Relaxed point defects in Mg2Al2Se3S2 (P-3m1)

Each is one defect in a periodic cell, named by the atoms that it adds and removes. Nearby atoms may have rearranged, and its site needn't be the most stable one. Unless it was free, the lattice is the bulk crystal's, which may come from another functional.

Cr in place of one Al atom (Al13CrMg14S14Se21, charge +1, atomic moments summing to 1.9 μB), loosely relaxed in r2SCAN+rVV10:
63
Lattice="7.6287 6.6066 0 -1.9072 9.91 0 0 0 15.6836" pbc="T T T"
Se -0.005 6.647 0.024
Se 3.78 6.582 0.023
Se 1.945 9.899 0.018
Se 3.814 13.217 -0.001
Mg -0.002 2.204 1.614
Mg 1.887 5.515 1.643
Mg 5.704 5.498 1.623
Mg 0.013 8.825 1.638
Mg 3.818 8.794 1.638
Mg 1.92 12.105 1.619
Mg 5.718 12.133 1.622
S -0.011 4.401 2.898
S 3.797 4.393 2.904
S 1.907 7.712 2.929
S 5.728 7.703 2.899
S 0.001 11.023 2.9
S 3.83 11.006 2.905
S 5.72 14.335 2.904
Al 0.004 4.405 5.07
Al 3.812 4.399 5.075
Al 1.912 7.706 5.096
Al 5.726 7.705 5.071
Al 0.004 11.011 5.071
Al 3.825 11.009 5.076
Al 5.723 14.32 5.075
Se -0.002 2.204 6.141
Se 5.714 5.506 6.144
Se 1.908 12.108 6.145
Se 5.725 12.117 6.145
Se 1.903 5.499 6.155
Se -0.004 8.816 6.153
Se 3.822 8.811 6.153
Se 0.02 4.419 9.534
Se 3.822 4.405 9.518
Se 1.902 7.7 9.513
Se 5.703 7.691 9.53
Se 0.008 11.008 9.528
Se 3.818 11.004 9.522
Se 5.726 14.306 9.518
Cr -0.008 2.202 10.545
Al 1.929 5.513 10.612
Al 5.726 5.486 10.602
Al -0.004 8.787 10.603
Al 3.795 8.811 10.606
Al 1.919 12.123 10.601
Al 5.714 12.109 10.601
S -0.014 2.203 12.635
S 1.909 5.502 12.777
S 5.721 5.507 12.769
S -0.001 8.814 12.77
S 3.815 8.806 12.772
S 1.907 12.108 12.767
S 5.73 12.112 12.768
Mg 3.819 4.396 14.075
Mg 0.003 4.518 14.148
Mg 5.62 7.649 14.146
Mg 1.906 7.709 14.076
Mg 0.097 10.954 14.142
Mg 3.821 11.016 14.07
Mg 5.717 14.315 14.071
Se -0.002 0.03 15.625
Se 1.881 3.286 15.627
Se 5.748 9.897 15.627

Cr in place of one Al atom (Al13CrMg14S14Se21, charge -1, atomic moments summing to 3.3 μB), loosely relaxed in r2SCAN+rVV10:
63
Lattice="7.6287 6.6066 0 -1.9072 9.91 0 0 0 15.6836" pbc="T T T"
Se 1.94 3.324 0.037
Se 0.018 6.619 0.014
Se 3.839 6.625 0.003
Se -1.892 9.922 0.01
Se 1.928 9.918 0.007
Se 5.735 9.923 0.012
Se 3.83 13.229 0.005
Mg 0.022 2.215 1.589
Mg 1.931 5.516 1.588
Mg 5.737 5.519 1.586
Mg 0.018 8.815 1.587
Mg 3.836 8.813 1.588
Mg 1.924 12.126 1.594
Mg 5.743 12.125 1.586
S 0.017 4.413 2.922
S 3.837 4.417 2.922
S 1.926 7.714 2.915
S 5.744 7.717 2.921
S 0.017 11.014 2.921
S 3.832 11.02 2.91
S 5.737 14.322 2.914
Al 0.016 4.403 5.084
Al 3.828 4.404 5.082
Al 1.919 7.706 5.077
Al 5.735 7.709 5.084
Al 0.014 11.009 5.084
Al 3.827 11.013 5.072
Al 5.736 14.309 5.075
Se 0.01 2.204 6.164
Se 1.918 5.509 6.162
Se 5.734 5.503 6.152
Se 0.007 8.806 6.156
Se 3.817 8.816 6.151
Se 1.918 12.113 6.158
Se 5.728 12.111 6.155
Se 5.505 7.582 9.388
Se 0.035 10.916 9.542
Se 3.741 4.329 9.558
Se -0.061 4.465 9.555
Se 1.845 7.659 9.555
Se 3.797 11 9.551
Se 5.666 14.312 9.558
Cr -0.149 2.111 10.565
Al 1.837 5.463 10.618
Al 5.639 5.497 10.571
Al -0.037 8.792 10.612
Al 3.774 8.769 10.561
Al 1.847 12.046 10.62
Al 5.699 12.108 10.614
S 3.838 8.816 12.744
S 0.093 2.27 12.824
S 1.931 5.532 12.793
S 5.727 5.537 12.752
S 0.012 8.807 12.79
S 1.941 12.119 12.794
S 5.722 12.14 12.792
Mg 5.785 7.755 14.016
Mg 0.023 4.422 14.064
Mg 3.833 4.424 14.06
Mg 1.934 7.727 14.057
Mg 0.014 11.034 14.061
Mg 3.836 11.012 14.057
Mg 5.726 14.337 14.059

Cr in place of one Al atom (Al13CrMg14S14Se21, charge -3, atomic moments summing to 3.3 μB), loosely relaxed in r2SCAN+rVV10:
63
Lattice="7.6287 6.6066 0 -1.9072 9.91 0 0 0 15.6836" pbc="T T T"
Se -0.004 6.602 0.023
Se 3.82 6.61 0.023
Se 1.901 9.908 0.013
Se 3.807 13.211 0.01
Se 1.922 3.305 0.059
Se 5.701 9.915 0.05
Se 5.717 16.501 0.104
Mg -0.001 2.199 1.585
Mg 1.911 5.506 1.561
Mg 5.714 5.5 1.582
Mg 0.001 8.795 1.578
Mg 3.807 8.804 1.567
Mg 1.908 12.107 1.57
Mg 5.72 12.108 1.563
S 0.005 4.403 2.94
S 3.815 4.407 2.938
S 1.904 7.7 2.938
S 3.81 11.009 2.927
S 5.716 14.297 2.941
S 5.713 7.709 2.954
S 0.008 11.004 2.952
Al 0.012 4.403 5.101
Al 3.828 4.416 5.098
Al 1.904 7.711 5.099
Al 5.726 7.719 5.115
Al 0.007 11.018 5.112
Al 3.815 11.02 5.084
Al 5.722 14.312 5.098
Se 0.003 2.211 6.197
Se 1.913 5.512 6.184
Se 5.726 5.513 6.185
Se -0.008 8.81 6.18
Se 3.799 8.827 6.172
Se 1.918 12.13 6.176
Se 5.722 12.107 6.175
Se 5.471 7.725 9.283
Se 0.262 11.013 9.284
Se 5.72 14.164 9.467
Se 0.063 4.276 9.635
Se 3.863 11.008 9.611
Se 3.94 4.49 9.684
Se 1.719 7.721 9.683
Cr 0.012 1.74 10.527
Al 3.703 8.728 10.519
Al 1.916 12.185 10.538
Al 1.922 5.49 10.554
Al 5.838 12.026 10.578
Al 6.245 5.924 10.675
Al -0.56 9.225 10.68
S 3.833 8.788 12.739
S 1.9 5.491 12.783
S 5.708 5.501 12.802
S 0.004 8.809 12.801
S 1.891 12.076 12.754
S 5.724 12.13 12.783
S -0.008 2.197 12.858
Mg -0.005 4.354 13.979
Mg 3.796 4.375 13.975
Mg 1.926 7.695 13.972
Mg 5.772 7.708 14
Mg -0.065 11.014 14.003
Mg 3.812 10.991 13.978
Mg 5.722 14.352 14.021

Cr in place of one Al atom (Al13CrMg14S14Se21, charge -2, atomic moments summing to 3.8 μB), loosely relaxed in r2SCAN+rVV10:
63
Lattice="7.6287 6.6066 0 -1.9072 9.91 0 0 0 15.6836" pbc="T T T"
Se 0.009 6.604 0.013
Se 3.822 6.618 0.01
Se 1.906 9.91 0.01
Se 3.82 13.216 0.007
Se 1.933 3.319 0.06
Se -1.903 9.889 0.056
Se 5.703 9.926 0.056
Mg 0.009 2.204 1.585
Mg 1.924 5.512 1.581
Mg 5.728 5.51 1.583
Mg 0.007 8.805 1.58
Mg 3.819 8.814 1.582
Mg 1.916 12.112 1.585
Mg 5.734 12.115 1.584
S 0.016 4.409 2.939
S 3.833 4.41 2.93
S 1.918 7.711 2.923
S 5.729 7.711 2.94
S 0.01 11.009 2.94
S 3.819 11.02 2.928
S 5.73 14.309 2.928
Al 0.019 4.41 5.1
Al 3.832 4.416 5.088
Al 1.923 7.714 5.085
Al 5.739 7.72 5.101
Al 0.014 11.017 5.101
Al 3.826 11.019 5.087
Al 5.739 14.316 5.087
Se 0.013 2.212 6.183
Se 1.924 5.521 6.171
Se 5.736 5.509 6.165
Se 0.012 8.807 6.166
Se 3.816 8.82 6.167
Se 1.921 12.127 6.167
Se 5.727 12.12 6.168
Se -0.018 4.522 9.446
Se 5.554 7.611 9.41
Se 0.121 10.916 9.419
Se 3.77 4.352 9.585
Se 1.878 7.693 9.578
Se 3.85 11.004 9.573
Se 5.681 14.342 9.581
Cr -0.03 2.151 10.53
Al 1.831 5.468 10.585
Al 5.665 5.56 10.585
Al 3.831 8.763 10.575
Al -0.024 8.86 10.583
Al 1.852 12.042 10.585
Al 5.772 12.099 10.587
S 1.899 5.505 12.777
S 5.7 5.51 12.776
S -0.006 8.817 12.776
S 3.816 8.807 12.769
S 1.909 12.097 12.775
S 5.726 12.127 12.778
S 0.001 2.21 12.894
Mg -0.001 4.355 14.027
Mg 3.803 4.401 14.034
Mg 1.907 7.711 14.024
Mg 5.772 7.739 14.02
Mg -0.049 11.043 14.027
Mg 3.823 11.006 14.03
Mg 5.72 14.328 14.033

Cr in place of one Al atom (Al13CrMg14S14Se21, atomic moments summing to 2.6 μB), loosely relaxed in r2SCAN+rVV10:
63
Lattice="7.6287 6.6066 0 -1.9072 9.91 0 0 0 15.6836" pbc="T T T"
Se 0.007 6.611 0.012
Se 3.816 6.594 0.006
Se 1.947 9.892 0.021
Se 3.831 13.21 0.002
Mg 0.016 2.195 1.599
Mg 1.907 5.5 1.608
Mg 5.729 5.497 1.601
Mg 0.016 8.804 1.607
Mg 3.831 8.791 1.613
Mg 1.924 12.107 1.602
Mg 5.735 12.118 1.602
S 0.003 4.394 2.909
S 3.819 4.399 2.907
S 1.917 7.7 2.917
S 5.737 7.701 2.908
S 0.012 11.006 2.905
S 3.832 11.003 2.901
S 5.732 14.317 2.91
Al 0.003 4.401 5.075
Al 3.822 4.399 5.072
Al 1.91 7.705 5.082
Al 5.727 7.707 5.075
Al 0.008 11.008 5.072
Al 3.822 11.013 5.067
Al 5.727 14.311 5.075
Se 0.004 2.2 6.149
Se 1.91 5.5 6.147
Se 5.723 5.505 6.147
Se 3.814 8.815 6.144
Se 1.908 12.109 6.149
Se -0.003 8.812 6.154
Se 5.72 12.113 6.15
Se -0.056 4.475 9.449
Se 5.614 7.709 9.448
Se 3.774 4.409 9.539
Se 1.849 7.717 9.541
Se 3.775 11.034 9.535
Se 5.687 14.352 9.54
Se -0.04 11.042 9.605
Cr -0.119 2.264 10.623
Al 1.845 5.499 10.59
Al 5.676 5.551 10.586
Al -0.038 8.834 10.631
Al 3.775 8.815 10.58
Al 1.874 12.127 10.632
Al 5.695 12.136 10.584
S 0.16 2.111 12.764
S 1.908 5.487 12.764
S 5.729 5.52 12.76
S 0.021 8.78 12.799
S 3.836 8.799 12.755
S 1.949 12.113 12.8
S 5.745 12.097 12.759
Mg 0.017 4.432 14.1
Mg 3.829 4.407 14.071
Mg 1.931 7.688 14.071
Mg 5.709 7.689 14.094
Mg 0.095 10.961 14.13
Mg 3.841 11.003 14.068
Mg 5.725 14.305 14.068
Se 1.914 3.298 15.675
Se -1.898 9.911 15.673
Se 5.749 9.899 15.65

Cr in place of one Al atom (Al13CrMg14S14Se21, charge +1, atomic moments summing to 1.9 μB), loosely relaxed in HSE06:
63
Lattice="7.6287 6.6066 0 -1.9072 9.91 0 0 0 15.6836" pbc="T T T"
Se 3.775 6.58 0.023
Se -0.005 6.654 0.023
Se 1.949 9.895 0.02
Mg -0.001 2.203 1.602
Mg 1.884 5.512 1.633
Mg 5.704 5.494 1.61
Mg 0.015 8.826 1.63
Mg 3.821 8.791 1.63
Mg 1.923 12.106 1.607
Mg 5.718 12.133 1.609
S -0.014 4.4 2.877
S 3.796 4.393 2.88
S 1.909 7.708 2.907
S 5.732 7.699 2.876
S 0.004 11.024 2.876
S 3.832 11.004 2.879
S 5.721 14.334 2.879
Al 0.003 4.402 5.043
Al 3.813 4.396 5.046
Al 5.727 7.705 5.043
Al 0.008 11.008 5.043
Al 3.828 11.004 5.045
Al 5.729 14.321 5.045
Al 1.913 7.708 5.069
Se 0.002 2.201 6.106
Se 1.904 5.5 6.115
Se 5.717 5.504 6.104
Se -0.003 8.816 6.122
Se 3.822 8.809 6.12
Se 1.913 12.104 6.108
Se 5.724 12.119 6.106
Se 3.823 4.402 9.546
Se 5.722 14.308 9.544
Se 0.013 4.417 9.587
Se 1.893 7.694 9.562
Se 5.709 7.694 9.586
Se 0.003 11.017 9.581
Se 3.822 11.009 9.557
Cr -0.007 2.204 10.594
Al 1.931 5.504 10.637
Al 5.725 5.482 10.628
Al -0.014 8.791 10.627
Al 3.791 8.815 10.629
Al 1.923 12.127 10.626
Al 5.71 12.118 10.628
S -0.009 2.205 12.664
S 1.904 5.501 12.796
S 5.721 5.514 12.789
S -0.003 8.816 12.787
S 3.819 8.807 12.789
S 1.9 12.11 12.786
S 5.731 12.109 12.789
Mg 3.818 4.398 14.082
Mg 1.906 7.711 14.082
Mg 3.818 11.018 14.078
Mg 5.716 14.315 14.078
Mg 0.001 4.528 14.165
Mg 5.612 7.647 14.162
Mg 0.106 10.948 14.157
Se -0.001 0.031 15.619
Se 1.878 3.283 15.619
Se 5.748 9.896 15.622
Se 3.814 13.218 15.677

Cr in place of one Al atom (Al13CrMg14S14Se21, atomic moments summing to 2.6 μB), loosely relaxed in HSE06:
63
Lattice="7.6287 6.6066 0 -1.9072 9.91 0 0 0 15.6836" pbc="T T T"
Se 0.014 6.608 0.005
Se 3.819 6.599 -0.001
Se 1.952 9.886 0.016
Mg 0.019 2.192 1.59
Mg 1.913 5.497 1.599
Mg 5.733 5.493 1.591
Mg 0.016 8.801 1.598
Mg 3.832 8.79 1.608
Mg 1.928 12.105 1.591
Mg 5.735 12.117 1.588
S 0.003 4.394 2.887
S 3.824 4.395 2.888
S 1.917 7.698 2.895
S 5.739 7.698 2.885
S 0.017 11.005 2.886
S 3.835 11.003 2.882
S 5.733 14.312 2.892
Al 0.011 4.399 5.048
Al 3.816 4.402 5.047
Al 5.73 7.702 5.046
Al 0.007 11.005 5.047
Al 3.826 11.001 5.042
Al 1.919 7.703 5.054
Al 5.732 14.318 5.052
Se 0.001 2.2 6.117
Se 1.908 5.506 6.125
Se 5.719 5.502 6.116
Se 0.009 8.808 6.123
Se 3.822 8.806 6.12
Se 1.914 12.108 6.108
Se 5.724 12.113 6.109
Se -0.06 4.482 9.505
Se 5.604 7.723 9.491
Se 3.777 4.399 9.578
Se 1.839 7.716 9.561
Se 3.785 11.029 9.568
Se 5.677 14.367 9.575
Se -0.063 11.051 9.69
Al 1.85 5.509 10.609
Al 5.665 5.561 10.611
Al 3.756 8.813 10.604
Al 5.688 12.152 10.602
Cr -0.156 2.284 10.664
Al -0.039 8.83 10.656
Al 1.879 12.118 10.655
S 0.174 2.107 12.779
S 1.898 5.482 12.777
S 5.728 5.522 12.778
S 0.016 8.785 12.817
S 3.843 8.803 12.772
S 1.947 12.113 12.815
S 5.75 12.094 12.769
Mg 0.013 4.425 14.111
Mg 3.825 4.407 14.075
Mg 1.932 7.688 14.067
Mg 5.715 7.692 14.1
Mg 0.098 10.961 14.142
Mg 3.845 11.006 14.073
Mg 5.725 14.302 14.072
Se 1.916 3.298 15.678
Se -1.898 9.907 15.671
Se 5.747 9.893 15.655
Se 3.829 13.212 15.678

Cr in place of one Al atom (Al13CrMg14S14Se21, charge -1, atomic moments summing to 3.3 μB), relaxed in HSE06:
63
Lattice="7.6287 6.6066 0 -1.9072 9.91 0 0 0 15.6836" pbc="T T T"
Se 1.944 3.325 0.044
Se 0.015 6.615 0.01
Se -1.895 9.912 0.019
Se 1.92 9.919 0.004
Se 5.726 9.924 0.02
Se 3.832 13.23 0.01
Mg 0.022 2.214 1.577
Mg 1.937 5.52 1.576
Mg 5.737 5.517 1.581
Mg 0.018 8.812 1.578
Mg 3.831 8.816 1.579
Mg 1.926 12.126 1.585
Mg 5.743 12.121 1.579
S 0.022 4.412 2.902
S 3.837 4.416 2.905
S 1.925 7.715 2.898
S 5.742 7.719 2.899
S 0.019 11.014 2.9
S 3.83 11.02 2.894
S 5.739 14.318 2.894
Al 3.829 11.014 5.048
Al 5.737 14.313 5.049
Al 0.014 4.403 5.057
Al 3.836 4.408 5.058
Al 1.923 7.706 5.053
Al 5.742 7.706 5.056
Al 0.012 11.005 5.056
Se 0.012 2.204 6.137
Se 1.919 5.506 6.127
Se 5.739 5.506 6.132
Se 0.01 8.804 6.127
Se 3.826 8.813 6.118
Se 1.915 12.114 6.123
Se 5.728 12.116 6.125
Se 5.5 7.58 9.398
Se 3.732 4.323 9.61
Se -0.059 4.459 9.575
Se 1.844 7.669 9.595
Se 0.037 10.91 9.555
Se 3.821 11.001 9.601
Se 5.653 14.33 9.592
Cr -0.15 2.097 10.576
Al 1.824 5.469 10.64
Al 5.624 5.512 10.599
Al -0.042 8.796 10.639
Al 3.78 8.761 10.59
Al 1.846 12.029 10.641
Al 5.718 12.122 10.64
S 0.092 2.271 12.831
S 1.928 5.526 12.808
S 5.72 5.54 12.774
S 0.007 8.809 12.812
S 3.839 8.818 12.767
S 1.932 12.118 12.81
S 5.726 12.135 12.812
Mg 5.799 7.764 14.023
Mg 0.023 4.41 14.074
Mg 3.831 4.422 14.072
Mg 1.933 7.725 14.064
Mg 0.001 11.04 14.069
Mg 3.832 11.015 14.067
Mg 5.721 14.335 14.066
Se 3.851 6.633 15.679

Cr in place of one Al atom (Al13CrMg14S14Se21, charge -2, atomic moments summing to 3.8 μB), loosely relaxed in HSE06:
63
Lattice="7.6287 6.6066 0 -1.9072 9.91 0 0 0 15.6836" pbc="T T T"
Se 0.002 6.597 0.008
Se 3.832 6.615 0.009
Se 1.897 9.919 0.008
Se 3.817 13.216 0.005
Se 1.943 3.32 0.066
Se 5.698 9.931 0.066
Se 5.722 16.487 0.066
Mg 0.009 2.205 1.568
Mg 1.924 5.514 1.567
Mg 5.729 5.505 1.577
Mg 0.008 8.799 1.568
Mg 3.812 8.815 1.568
Mg 1.917 12.114 1.578
Mg 5.729 12.114 1.576
S 0.015 4.408 2.92
S 3.83 4.412 2.913
S 1.917 7.709 2.909
S 5.728 7.715 2.917
S 0.008 11.007 2.918
S 3.816 11.016 2.914
S 5.733 14.305 2.912
Al 0.018 4.405 5.074
Al 3.849 4.411 5.065
Al 1.925 7.712 5.064
Al 5.742 7.713 5.071
Al 0.011 11.017 5.072
Al 3.822 11.028 5.065
Al 5.734 14.307 5.063
Se 1.931 5.509 6.134
Se 0.006 8.809 6.134
Se 3.825 8.825 6.132
Se 1.911 12.125 6.147
Se 5.731 12.112 6.146
Se 0.01 2.209 6.159
Se 5.744 5.513 6.152
Se 5.555 7.606 9.427
Se 0.122 10.919 9.429
Se -0.014 4.521 9.458
Se 3.78 4.345 9.62
Se 1.88 7.695 9.648
Se 3.857 11.029 9.62
Se 5.67 14.345 9.618
Cr -0.027 2.149 10.547
Al 1.828 5.455 10.605
Al 5.66 5.57 10.612
Al 3.848 8.772 10.59
Al -0.033 8.873 10.602
Al 1.842 12.037 10.611
Al 5.792 12.104 10.613
S 1.898 5.509 12.792
S 5.694 5.516 12.799
S -0.003 8.816 12.79
S 3.813 8.806 12.78
S 1.907 12.092 12.798
S 5.729 12.129 12.8
S -0.002 2.211 12.909
Mg 0.001 4.348 14.034
Mg 3.8 4.399 14.037
Mg 1.908 7.713 14.035
Mg 5.774 7.747 14.028
Mg -0.06 11.044 14.032
Mg 3.824 11.004 14.037
Mg 5.717 14.333 14.037

Cr in place of one Al atom (Al13CrMg14S14Se21, charge -3, atomic moments summing to 3.3 μB), loosely relaxed in HSE06:
63
Lattice="7.6287 6.6066 0 -1.9072 9.91 0 0 0 15.6836" pbc="T T T"
Se 0.003 6.604 0.024
Se 3.813 6.608 0.025
Se 1.906 9.904 0.017
Se 3.809 13.208 0.011
Se 1.925 3.311 0.061
Se 5.696 9.92 0.053
Se 5.718 16.501 0.113
Mg -0.001 2.203 1.569
Mg 1.912 5.505 1.554
Mg 5.714 5.499 1.57
Mg 0.004 8.798 1.568
Mg 3.811 8.803 1.558
Mg 1.908 12.105 1.558
Mg 5.723 12.11 1.552
S 0.004 4.402 2.925
S 3.818 4.403 2.923
S 1.906 7.701 2.917
S 5.719 7.708 2.938
S 0.005 11.007 2.937
S 3.812 11.01 2.911
S 5.718 14.297 2.925
Al 0.012 4.41 5.077
Al 3.825 4.415 5.075
Al 1.911 7.706 5.072
Al 5.722 7.712 5.09
Al 0.013 11.011 5.089
Al 3.818 11.014 5.062
Al 5.729 14.31 5.076
Se 0.003 2.212 6.149
Se 3.801 8.821 6.147
Se 1.921 12.127 6.146
Se 5.72 12.108 6.147
Se 1.912 5.512 6.157
Se 5.728 5.505 6.152
Se 0.003 8.803 6.151
Se 5.438 7.701 9.313
Se 0.281 11.01 9.324
Se 5.734 14.153 9.493
Se 3.855 10.997 9.624
Se 0.058 4.288 9.658
Se 3.934 4.505 9.704
Se 1.707 7.721 9.701
Cr -0.004 1.763 10.54
Al 3.687 8.725 10.547
Al 1.923 5.497 10.583
Al 5.823 12.021 10.609
Al 1.929 12.199 10.561
Al 6.262 5.92 10.696
Al -0.573 9.231 10.703
S 1.9 5.491 12.811
S 5.712 5.508 12.816
S -0.001 8.818 12.816
S 3.842 8.786 12.763
S 1.882 12.07 12.774
S 5.72 12.138 12.811
S -0.009 2.193 12.879
Mg -0.007 4.357 13.989
Mg 3.799 4.373 13.978
Mg 1.927 7.701 13.973
Mg 5.773 7.707 14.018
Mg -0.067 11.013 14.02
Mg 3.809 10.991 13.983
Mg 5.722 14.36 14.031
